Relaxed structures from a DFT study of Y on In's site at the inversion domain boundary of the type IDB* on (10-10) in InN (P63mc)

They can include metastable forms and reference structures, such as a clean host or a free molecule. Learned potentials proposed many of the starting structures, and made any amorphous part.

A guest at one site (In143N144Y), relaxed in r2SCAN:
288
Lattice="10.6427 0 0 0 11.4441 0 0 0 36.9844" pbc="T T T"
In 3.553 0.011 0.929
In 10.638 0.011 0.929
In 7.096 0.01 0.962
N 3.559 3.565 0.951
N 7.096 3.558 0.961
N 10.632 3.565 0.951
In 3.555 5.731 0.957
In 7.096 5.73 0.963
In 10.636 5.731 0.957
N 0.003 9.28 0.96
N 3.545 9.28 0.96
N 7.096 9.284 0.961
N 1.774 0.72 1.904
N 5.318 0.692 1.988
N 8.873 0.692 1.988
In 1.774 2.883 1.953
In 5.322 2.865 1.985
In 8.869 2.865 1.985
N 1.774 6.395 1.985
N 5.323 6.425 1.987
N 8.868 6.425 1.987
In 1.774 8.565 1.982
In 5.322 8.596 1.985
In 8.87 8.596 1.985
Y 1.774 0.038 4.036
In 5.337 0.01 4.048
In 8.854 0.01 4.048
N 1.774 3.518 4.035
N 5.331 3.566 4.031
N 8.86 3.566 4.031
In 1.774 5.708 4.039
In 5.328 5.733 4.035
In 8.863 5.733 4.035
N 1.774 9.232 4.036
N 5.319 9.278 4.038
N 8.872 9.278 4.038
N 3.61 0.721 5.107
N 7.096 0.699 5.072
N 10.581 0.721 5.107
In 3.574 2.88 5.072
In 7.096 2.864 5.057
In 10.618 2.88 5.072
N -0.001 6.393 5.065
N 3.549 6.393 5.065
N 7.096 6.422 5.066
In -0.001 8.559 5.057
In 3.549 8.559 5.057
In 7.096 8.588 5.056
In 3.569 0.014 7.144
In 7.095 0.014 7.129
In 10.622 0.014 7.144
N 3.551 3.573 7.122
N 7.095 3.567 7.108
N 10.64 3.573 7.122
In 0 5.734 7.131
In 3.549 5.734 7.131
In 7.095 5.733 7.122
N 3.55 9.289 7.103
N 7.095 9.293 7.105
N 10.641 9.289 7.103
N 1.774 0.679 8.116
N 5.334 0.686 8.14
N 8.857 0.686 8.14
In 1.774 2.889 8.11
In 5.325 2.892 8.118
In 8.866 2.892 8.118
N 1.774 6.417 8.114
N 5.324 6.41 8.116
N 8.866 6.41 8.116
In 1.774 8.624 8.107
In 5.323 8.616 8.109
In 8.868 8.616 8.109
In 1.774 0.669 10.279
In 5.326 0.674 10.294
In 8.865 0.674 10.294
N 1.774 2.876 10.271
N 5.323 2.881 10.279
N 8.868 2.881 10.279
In 1.774 6.397 10.275
In 5.322 6.394 10.277
In 8.869 6.394 10.277
N 1.774 8.604 10.269
N 5.322 8.601 10.27
N 8.869 8.601 10.27
In 0.002 3.555 11.263
In 3.546 3.555 11.263
In 7.095 3.557 11.269
N 0.001 5.72 11.276
N 3.547 5.72 11.276
N 7.095 5.721 11.279
In -0.001 9.276 11.262
In 3.548 9.276 11.262
In 7.095 9.274 11.264
N 0.001 11.441 11.282
N 3.547 11.441 11.282
N 7.095 11.438 11.293
In 0.001 0.701 13.33
In 3.546 0.701 13.33
In 7.095 0.701 13.337
N 0.001 2.868 13.32
N 3.547 2.868 13.32
N 7.095 2.868 13.324
In 0 6.423 13.326
In 3.547 6.423 13.325
In 7.095 6.423 13.328
N 0 8.59 13.318
N 3.548 8.59 13.318
N 7.095 8.59 13.321
N 1.774 0.005 14.345
N 5.319 0.005 14.347
N 8.871 0.005 14.347
In 1.774 3.557 14.341
In 5.32 3.557 14.342
In 8.87 3.557 14.342
N 1.774 5.728 14.342
N 5.321 5.727 14.342
N 8.87 5.727 14.342
In 1.774 9.278 14.339
In 5.321 9.278 14.34
In 8.869 9.278 14.34
In 1.774 0.697 16.393
In 5.32 0.697 16.394
In 8.87 0.697 16.394
N 1.774 2.867 16.39
N 5.321 2.867 16.391
N 8.869 2.867 16.391
In 1.774 6.419 16.39
In 5.321 6.419 16.391
In 8.869 6.419 16.391
N 1.774 8.589 16.389
N 5.321 8.589 16.39
N 8.869 8.589 16.39
N 0.001 0.005 17.415
N 3.547 0.005 17.415
N 7.095 0.005 17.414
In 0 3.557 17.413
In 3.547 3.557 17.413
In 7.095 3.557 17.412
N 0 5.728 17.412
N 3.547 5.728 17.413
N 7.095 5.728 17.412
In 0 9.279 17.412
In 3.547 9.279 17.412
In 7.095 9.279 17.412
In 0 0.696 19.462
In 3.547 0.696 19.462
In 7.095 0.696 19.461
N 0 2.866 19.46
N 3.547 2.866 19.46
N 7.095 2.866 19.46
In 0 6.418 19.461
In 3.547 6.418 19.461
In 7.095 6.418 19.46
N 0 8.588 19.46
N 3.547 8.588 19.46
N 7.095 8.588 19.46
N 1.774 0.005 20.483
N 5.321 0.005 20.483
N 8.869 0.005 20.483
In 1.774 3.558 20.482
In 5.321 3.557 20.482
In 8.869 3.557 20.482
N 1.774 5.727 20.483
N 5.321 5.727 20.483
N 8.869 5.727 20.483
In 1.774 9.279 20.481
In 5.321 9.279 20.481
In 8.869 9.279 20.481
In 1.774 0.694 22.532
In 5.321 0.694 22.532
In 8.869 0.694 22.532
N 1.774 2.865 22.53
N 5.321 2.865 22.53
N 8.869 2.865 22.53
In 1.774 6.416 22.532
In 5.321 6.416 22.532
In 8.869 6.416 22.532
N 1.774 8.587 22.53
N 5.321 8.587 22.529
N 8.869 8.587 22.529
In 0 3.56 23.545
In 3.548 3.56 23.545
In 7.095 3.56 23.545
In 0 9.282 23.545
In 3.547 9.282 23.545
In 7.095 9.282 23.545
N 0 0.005 23.552
N 3.547 0.005 23.552
N 7.095 0.005 23.552
N 0 5.727 23.552
N 3.548 5.727 23.552
N 7.095 5.727 23.552
In 0 0.692 25.608
In 3.547 0.692 25.608
In 7.095 0.692 25.608
N 0 2.856 25.594
N 3.547 2.856 25.594
N 7.095 2.856 25.594
In 0 6.413 25.609
In 3.547 6.413 25.609
In 7.095 6.413 25.609
N 0 8.578 25.593
N 3.547 8.578 25.593
N 7.095 8.578 25.593
N 1.774 0.016 26.598
N 5.321 0.015 26.596
N 8.869 0.015 26.596
In 1.774 3.532 26.594
In 5.321 3.532 26.593
In 8.869 3.532 26.593
N 1.774 5.738 26.599
N 5.321 5.738 26.598
N 8.869 5.738 26.598
In 1.774 9.253 26.593
In 5.321 9.253 26.592
In 8.869 9.253 26.592
In 1.774 0.035 28.758
In 5.321 0.035 28.756
In 8.87 0.035 28.756
N 1.774 3.55 28.754
N 5.321 3.55 28.753
N 8.87 3.55 28.753
In 1.774 5.757 28.76
In 5.321 5.757 28.759
In 8.87 5.757 28.759
N 1.774 9.272 28.754
N 5.321 9.272 28.753
N 8.87 9.272 28.753
In 0 2.875 29.744
In 3.548 2.875 29.744
In 7.095 2.875 29.741
In 0 8.596 29.744
In 3.548 8.596 29.744
In 7.095 8.596 29.742
N 0 0.71 29.756
N 3.548 0.71 29.756
N 7.095 0.71 29.752
N 0 6.432 29.759
N 3.548 6.432 29.759
N 7.095 6.432 29.758
In 0 0.006 31.805
In 3.548 0.006 31.805
In 7.095 0.005 31.798
N 0 3.561 31.8
N 3.548 3.561 31.8
N 7.095 3.561 31.797
In 0 5.728 31.808
In 3.548 5.728 31.808
In 7.095 5.728 31.807
N 0 9.282 31.801
N 3.548 9.282 31.801
N 7.095 9.282 31.798
N 1.774 0.702 32.818
N 5.325 0.701 32.815
N 8.866 0.701 32.815
In 1.774 2.872 32.82
In 5.323 2.872 32.819
In 8.868 2.872 32.819
N 1.774 6.423 32.825
N 5.322 6.423 32.823
N 8.869 6.423 32.823
In 1.774 8.594 32.821
In 5.322 8.593 32.82
In 8.869 8.593 32.82
In 1.774 0.01 34.865
In 5.33 0.007 34.861
In 8.861 0.007 34.861
N 1.774 3.56 34.871
N 5.325 3.562 34.868
N 8.866 3.562 34.868
In 1.774 5.73 34.874
In 5.323 5.731 34.872
In 8.868 5.731 34.872
N 1.774 9.284 34.871
N 5.324 9.281 34.87
N 8.867 9.281 34.87
N 3.557 0.701 35.871
N 7.096 0.7 35.896
N 10.634 0.701 35.871
In 3.551 2.87 35.889
In 7.096 2.871 35.895
In 10.64 2.87 35.889
N 0 6.423 35.894
N 3.549 6.423 35.894
N 7.096 6.421 35.898
In 0 8.593 35.893
In 3.548 8.593 35.893
In 7.096 8.591 35.897

A guest at one site (In143N144Y), relaxed in r2SCAN:
288
Lattice="10.6427 0 0 0 11.4441 0 0 0 36.9844" pbc="T T T"
N 3.61 3.586 0.92
N 10.579 3.586 0.92
In 3.573 5.748 0.947
In 10.617 5.748 0.947
In 7.095 0.013 0.963
N 7.095 3.565 0.955
In 7.095 5.734 0.963
N -0.001 9.26 0.962
N 3.548 9.26 0.962
N 7.095 9.288 0.961
In 3.548 11.43 0.963
In 10.642 11.43 0.963
N 1.773 0.655 1.991
N 5.318 0.698 1.988
N 8.871 0.698 1.988
Y 1.773 2.904 1.992
In 5.337 2.872 1.98
In 8.852 2.872 1.98
N 1.773 6.381 1.992
N 5.33 6.43 1.995
N 8.859 6.43 1.995
In 1.773 8.571 1.989
In 5.327 8.596 1.992
In 8.863 8.596 1.992
In 5.321 0.018 4.042
In 8.869 0.018 4.042
N 5.317 3.558 4.039
N 8.873 3.558 4.039
In 5.321 5.732 4.042
In 8.868 5.732 4.042
N 1.774 9.262 4.042
N 5.323 9.291 4.04
N 8.867 9.291 4.04
In 1.774 11.433 4.045
N 1.774 3.585 4.126
In 1.774 5.748 4.076
N 0.002 0.699 5.067
N 3.545 0.699 5.067
N 7.095 0.703 5.066
In 3.553 2.871 5.093
In 7.095 2.87 5.058
In 10.637 2.871 5.093
N 3.558 6.429 5.075
N 7.095 6.422 5.065
N 10.631 6.429 5.075
In 3.554 8.592 5.063
In 7.095 8.591 5.057
In 10.635 8.592 5.063
In -0.001 0.016 7.127
In 3.548 0.016 7.127
In 7.095 0.015 7.122
N 3.557 3.574 7.136
N 7.095 3.573 7.109
N 10.633 3.574 7.136
In 3.551 5.738 7.13
In 7.095 5.738 7.122
In 10.639 5.738 7.13
N -0.001 9.295 7.112
N 3.548 9.295 7.112
N 7.095 9.294 7.107
N 1.774 0.692 8.116
N 5.323 0.688 8.118
N 8.867 0.688 8.118
In 1.774 2.9 8.118
In 5.33 2.896 8.123
In 8.86 2.896 8.123
N 1.774 6.412 8.115
N 5.324 6.414 8.118
N 8.865 6.414 8.118
In 1.774 8.618 8.11
In 5.323 8.62 8.111
In 8.867 8.62 8.111
In 1.774 0.669 10.277
In 5.322 0.666 10.279
In 8.868 0.666 10.279
N 1.774 2.875 10.278
N 5.324 2.872 10.281
N 8.866 2.872 10.281
In 1.774 6.391 10.276
In 5.322 6.392 10.278
In 8.867 6.393 10.278
N 1.774 8.598 10.271
N 5.321 8.599 10.272
N 8.868 8.599 10.272
In -0.001 3.551 11.265
In 3.548 3.551 11.265
In 7.095 3.551 11.271
N -0.001 5.716 11.276
N 3.548 5.716 11.276
N 7.095 5.716 11.279
In 0 9.273 11.262
In 3.547 9.273 11.262
In 7.095 9.272 11.264
N 0 11.437 11.277
N 3.547 11.437 11.277
N 7.095 11.436 11.28
In 0 0.697 13.326
In 3.547 0.697 13.326
In 7.095 0.697 13.328
N 0 2.864 13.321
N 3.548 2.864 13.321
N 7.095 2.863 13.325
In 0 6.419 13.325
In 3.547 6.419 13.325
In 7.095 6.419 13.328
N 0 8.586 13.318
N 3.547 8.586 13.318
N 7.095 8.586 13.32
N 1.774 0.001 14.342
N 5.321 0.001 14.342
N 8.869 0.001 14.342
In 1.774 3.553 14.34
In 5.32 3.553 14.342
In 8.87 3.553 14.342
N 1.774 5.724 14.341
N 5.321 5.723 14.342
N 8.869 5.723 14.342
In 1.774 9.275 14.339
In 5.321 9.274 14.339
In 8.869 9.275 14.339
In 1.774 0.693 16.39
In 5.321 0.693 16.391
In 8.869 0.693 16.391
N 1.774 2.863 16.389
N 5.321 2.863 16.391
N 8.869 2.863 16.391
In 1.774 6.415 16.39
In 5.321 6.415 16.39
In 8.869 6.415 16.39
N 1.774 8.585 16.388
N 5.321 8.585 16.389
N 8.869 8.585 16.389
N 0 0.002 17.412
N 3.547 0.002 17.412
N 7.095 0.002 17.412
In 0 3.554 17.412
In 3.547 3.554 17.412
In 7.095 3.554 17.411
N 0 5.724 17.411
N 3.547 5.724 17.411
N 7.095 5.724 17.411
In 0 9.276 17.411
In 3.547 9.276 17.411
In 7.095 9.276 17.411
In 0 0.693 19.46
In 3.547 0.693 19.46
In 7.095 0.693 19.46
N 0 2.863 19.459
N 3.547 2.863 19.459
N 7.095 2.863 19.459
In 0 6.415 19.459
In 3.547 6.415 19.459
In 7.095 6.415 19.459
N 0 8.585 19.459
N 3.547 8.585 19.459
N 7.095 8.585 19.459
N 1.774 0.002 20.482
N 5.321 0.002 20.482
N 8.869 0.003 20.482
In 1.774 3.555 20.48
In 5.321 3.555 20.48
In 8.869 3.555 20.48
N 1.774 5.725 20.481
N 5.321 5.725 20.481
N 8.869 5.725 20.481
In 1.774 9.277 20.48
In 5.321 9.277 20.48
In 8.869 9.277 20.48
In 1.774 0.692 22.531
In 5.321 0.692 22.531
In 8.869 0.692 22.531
N 1.774 2.863 22.528
N 5.321 2.863 22.528
N 8.869 2.863 22.528
In 1.774 6.414 22.53
In 5.321 6.414 22.53
In 8.869 6.414 22.53
N 1.774 8.585 22.528
N 5.321 8.585 22.529
N 8.869 8.585 22.529
In 0 3.559 23.543
In 3.547 3.559 23.543
In 7.095 3.559 23.543
In 0 9.281 23.544
In 3.547 9.281 23.544
In 7.095 9.281 23.544
N 0 0.004 23.551
N 3.547 0.004 23.551
N 7.095 0.004 23.551
N 0 5.726 23.55
N 3.547 5.726 23.55
N 7.095 5.726 23.551
In 0 0.691 25.607
In 3.547 0.691 25.607
In 7.095 0.691 25.608
N 0 2.855 25.591
N 3.547 2.855 25.591
N 7.095 2.855 25.592
In 0 6.413 25.606
In 3.547 6.413 25.606
In 7.095 6.413 25.606
N 0 8.578 25.593
N 3.547 8.578 25.593
N 7.095 8.578 25.593
N 1.774 0.016 26.598
N 5.321 0.016 26.597
N 8.869 0.016 26.597
In 1.774 3.531 26.59
In 5.32 3.532 26.589
In 8.869 3.532 26.589
N 1.774 5.738 26.597
N 5.321 5.738 26.595
N 8.869 5.738 26.595
In 1.774 9.253 26.593
In 5.321 9.253 26.592
In 8.869 9.253 26.592
N 5.319 3.55 28.748
N 8.871 3.55 28.748
In 1.774 0.034 28.759
In 5.32 0.034 28.758
In 8.87 0.034 28.758
N 1.774 3.55 28.75
In 1.774 5.757 28.757
In 5.32 5.757 28.756
In 8.87 5.757 28.756
N 1.774 9.272 28.753
N 5.32 9.272 28.753
N 8.87 9.272 28.753
In 0.001 2.875 29.74
In 3.546 2.875 29.741
In 7.095 2.874 29.732
In 0 8.597 29.744
In 3.547 8.597 29.744
In 7.095 8.597 29.741
N 0 0.71 29.758
N 3.547 0.71 29.759
N 7.095 0.709 29.756
N 0 6.432 29.757
N 3.547 6.432 29.757
N 7.095 6.433 29.753
In 0 0.006 31.808
In 3.547 0.006 31.808
In 7.095 0.006 31.805
N 0.001 3.562 31.796
N 3.546 3.562 31.796
N 7.095 3.563 31.784
In 0 5.73 31.806
In 3.547 5.73 31.806
In 7.095 5.73 31.801
N 0 9.283 31.801
N 3.547 9.283 31.801
N 7.095 9.283 31.798
N 1.774 0.703 32.824
N 5.322 0.701 32.822
N 8.868 0.701 32.822
In 1.773 2.874 32.819
In 5.325 2.872 32.806
In 8.864 2.872 32.806
N 1.774 6.424 32.824
N 5.323 6.426 32.819
N 8.867 6.426 32.819
In 1.774 8.596 32.823
In 5.322 8.597 32.82
In 8.868 8.597 32.82
N 5.333 3.565 34.848
N 8.856 3.565 34.848
In 1.774 0.017 34.875
In 5.323 0.012 34.873
In 8.867 0.012 34.873
N 1.773 3.557 34.873
In 1.774 5.729 34.872
In 5.324 5.733 34.867
In 8.865 5.733 34.867
N 1.773 9.29 34.871
N 5.324 9.286 34.871
N 8.866 9.286 34.871
N 3.55 0.7 35.901
N 7.095 0.705 35.898
N 10.64 0.7 35.901
In 3.57 2.875 35.875
In 7.095 2.876 35.891
In 10.62 2.875 35.875
N 3.55 6.429 35.884
N 7.095 6.423 35.898
N 10.64 6.429 35.884
In 3.548 8.596 35.889
In 7.095 8.595 35.897
In 10.642 8.596 35.889

A guest at one site (In143N144Y), relaxed in r2SCAN:
288
Lattice="10.6427 0 0 0 11.4441 0 0 0 36.9844" pbc="T T T"
Y 0.001 0.04 0.962
In 3.564 0.01 0.974
In 7.08 0.01 0.974
N 0.001 3.518 0.963
N 3.557 3.566 0.958
N 7.086 3.566 0.958
In 0.001 5.708 0.964
In 3.554 5.733 0.962
In 7.09 5.733 0.962
N 0.001 9.235 0.963
N 3.546 9.279 0.966
N 7.098 9.279 0.966
N 1.837 0.722 2.034
N 5.322 0.701 1.999
N 8.807 0.722 2.034
In 1.8 2.884 2.006
In 5.322 2.869 1.991
In 8.844 2.884 2.006
N 1.775 6.396 1.992
N 5.322 6.424 1.993
N 8.869 6.396 1.992
In 1.775 8.565 1.99
In 5.322 8.593 1.991
In 8.868 8.565 1.99
In 5.322 0.014 4.05
N 5.322 3.56 4.041
In 5.322 5.732 4.043
N 1.777 9.281 4.037
N 5.322 9.286 4.04
N 8.867 9.281 4.037
In 1.797 0.013 4.065
In 8.847 0.013 4.065
N 1.777 3.566 4.055
N 8.867 3.566 4.055
In 1.775 5.733 4.051
In 8.869 5.733 4.051
N 0.001 0.693 5.065
N 3.56 0.7 5.091
N 7.084 0.7 5.091
In 0.001 2.862 5.06
In 3.552 2.866 5.066
In 7.092 2.866 5.066
N 0.001 6.426 5.067
N 3.551 6.422 5.068
N 7.093 6.422 5.068
In 0.001 8.594 5.057
In 3.55 8.589 5.059
In 7.094 8.589 5.059
In 0.001 0.013 7.126
In 3.552 0.011 7.14
In 7.092 0.011 7.14
N 0.001 3.569 7.109
N 3.55 3.571 7.114
N 7.094 3.571 7.114
In 0.001 5.735 7.122
In 3.549 5.735 7.125
In 7.095 5.735 7.125
N 0.001 9.293 7.108
N 3.549 9.29 7.11
N 7.095 9.29 7.11
N 1.773 0.688 8.119
N 5.322 0.688 8.131
N 8.871 0.688 8.119
In 1.774 2.895 8.111
In 5.322 2.895 8.116
In 8.87 2.895 8.111
N 1.774 6.41 8.114
N 5.322 6.409 8.117
N 8.87 6.41 8.114
In 1.774 8.616 8.108
In 5.322 8.615 8.111
In 8.87 8.616 8.108
In 1.773 0.671 10.279
In 5.321 0.673 10.287
In 8.87 0.671 10.279
N 1.774 2.878 10.271
N 5.321 2.879 10.277
N 8.869 2.878 10.271
In 1.774 6.392 10.275
In 5.321 6.392 10.277
In 8.869 6.392 10.275
N 1.774 8.599 10.269
N 5.321 8.599 10.271
N 8.869 8.599 10.269
In 0 3.553 11.262
In 3.546 3.554 11.263
In 7.096 3.554 11.263
N 0 5.718 11.275
N 3.547 5.718 11.276
N 7.096 5.718 11.276
In 0 9.274 11.26
In 3.547 9.274 11.261
In 7.096 9.274 11.261
N 0 11.439 11.278
N 3.546 11.439 11.28
N 7.097 11.439 11.28
In 0 0.699 13.326
In 3.547 0.699 13.328
In 7.096 0.699 13.328
N 0 2.866 13.318
N 3.547 2.866 13.319
N 7.096 2.866 13.319
In 0 6.421 13.324
In 3.547 6.422 13.325
In 7.095 6.422 13.325
N 0 8.588 13.317
N 3.547 8.588 13.317
N 7.095 8.588 13.317
N 1.773 0.003 14.342
N 5.321 0.004 14.341
N 8.87 0.003 14.342
In 1.773 3.555 14.339
In 5.321 3.555 14.338
In 8.869 3.555 14.339
N 1.773 5.726 14.34
N 5.321 5.726 14.34
N 8.869 5.726 14.34
In 1.774 9.277 14.338
In 5.321 9.277 14.337
In 8.869 9.277 14.338
In 1.774 0.696 16.39
In 5.321 0.696 16.389
In 8.869 0.696 16.39
N 1.774 2.866 16.388
N 5.321 2.866 16.388
N 8.869 2.866 16.388
In 1.774 6.418 16.389
In 5.321 6.418 16.389
In 8.869 6.418 16.389
N 1.774 8.587 16.387
N 5.321 8.588 16.387
N 8.869 8.587 16.387
N 0 0.004 17.411
N 3.548 0.004 17.41
N 7.095 0.004 17.41
In 0 3.556 17.41
In 3.548 3.556 17.41
In 7.095 3.556 17.41
N 0 5.726 17.41
N 3.548 5.726 17.41
N 7.095 5.726 17.41
In 0 9.278 17.409
In 3.548 9.278 17.409
In 7.095 9.278 17.409
In 0 0.695 19.458
In 3.547 0.695 19.458
In 7.095 0.695 19.458
N 0 2.865 19.458
N 3.547 2.865 19.458
N 7.095 2.865 19.458
In 0 6.417 19.458
In 3.547 6.417 19.458
In 7.095 6.417 19.458
N 0 8.587 19.457
N 3.547 8.587 19.457
N 7.095 8.587 19.457
N 1.774 0.004 20.48
N 5.321 0.004 20.48
N 8.869 0.004 20.48
In 1.774 3.556 20.479
In 5.321 3.556 20.479
In 8.869 3.556 20.479
N 1.774 5.726 20.48
N 5.321 5.726 20.48
N 8.869 5.726 20.48
In 1.774 9.278 20.479
In 5.321 9.278 20.479
In 8.869 9.278 20.479
In 1.773 0.693 22.529
In 5.321 0.693 22.529
In 8.869 0.693 22.529
N 1.773 2.864 22.527
N 5.321 2.864 22.527
N 8.869 2.864 22.527
In 1.774 6.415 22.53
In 5.321 6.415 22.53
In 8.869 6.415 22.53
N 1.773 8.586 22.527
N 5.321 8.586 22.527
N 8.869 8.586 22.527
N 0 0.004 23.549
N 3.547 0.004 23.548
N 7.095 0.004 23.548
In 0 3.56 23.543
In 3.547 3.559 23.542
In 7.095 3.559 23.542
N 3.547 5.726 23.55
N 7.095 5.726 23.55
In 0 9.282 23.543
In 3.547 9.282 23.542
In 7.095 9.282 23.542
N 0 5.727 23.55
In 0 0.691 25.605
In 3.547 0.691 25.604
In 7.096 0.691 25.604
N 0 2.856 25.592
N 3.547 2.856 25.591
N 7.096 2.856 25.591
In 0 6.413 25.607
In 3.547 6.413 25.606
In 7.096 6.413 25.606
N 0 8.577 25.591
N 3.547 8.577 25.59
N 7.096 8.577 25.59
N 1.774 0.015 26.594
N 5.321 0.013 26.589
N 8.869 0.015 26.594
In 1.774 3.531 26.591
In 5.321 3.532 26.589
In 8.869 3.531 26.591
N 1.774 5.738 26.597
N 5.321 5.738 26.595
N 8.869 5.738 26.597
In 1.774 9.252 26.591
In 5.321 9.251 26.588
In 8.869 9.252 26.591
In 5.322 0.035 28.747
N 5.322 3.551 28.749
N 5.322 9.272 28.749
In 1.775 0.035 28.754
In 8.869 0.035 28.754
N 1.774 3.55 28.752
N 8.869 3.55 28.752
In 1.774 5.757 28.758
In 5.322 5.757 28.756
In 8.869 5.757 28.758
N 1.774 9.272 28.752
N 8.869 9.272 28.752
N 3.551 0.711 29.748
N 7.092 0.711 29.748
In 0 2.875 29.742
In 3.549 2.875 29.74
In 7.094 2.875 29.74
In 0 8.597 29.742
In 3.549 8.596 29.741
In 7.095 8.596 29.741
N 0 0.711 29.751
N 0 6.432 29.758
N 3.549 6.432 29.757
N 7.095 6.432 29.757
In 0 0.008 31.799
In 3.556 0.004 31.794
In 7.087 0.004 31.794
N 0 3.561 31.799
N 3.551 3.562 31.796
N 7.093 3.562 31.796
In 0 5.728 31.807
In 3.549 5.729 31.806
In 7.094 5.729 31.806
N 0 9.284 31.799
N 3.55 9.281 31.798
N 7.093 9.281 31.798
N 1.784 0.702 32.798
N 5.322 0.701 32.823
N 8.86 0.702 32.798
In 1.778 2.872 32.814
In 5.322 2.873 32.821
In 8.866 2.872 32.814
N 1.775 6.424 32.822
N 5.322 6.422 32.826
N 8.869 6.424 32.822
In 1.775 8.595 32.819
In 5.322 8.593 32.823
In 8.869 8.595 32.819
In 1.78 0.011 34.84
In 8.864 0.011 34.84
In 5.322 0.011 34.874
N 1.786 3.566 34.863
N 5.322 3.559 34.873
N 8.858 3.566 34.863
In 1.782 5.732 34.87
In 5.322 5.73 34.875
In 8.862 5.732 34.87
N 1.772 9.28 34.871
N 5.322 9.285 34.873
N 8.872 9.28 34.871
N 0.001 0.722 35.814
N 3.544 0.694 35.9
N 7.1 0.694 35.9
In 0.001 2.884 35.865
In 3.549 2.867 35.898
In 7.095 2.867 35.898
N 0.001 6.397 35.897
N 3.55 6.427 35.899
N 7.094 6.427 35.899
In 0.001 8.567 35.895
In 3.548 8.598 35.898
In 7.096 8.598 35.898
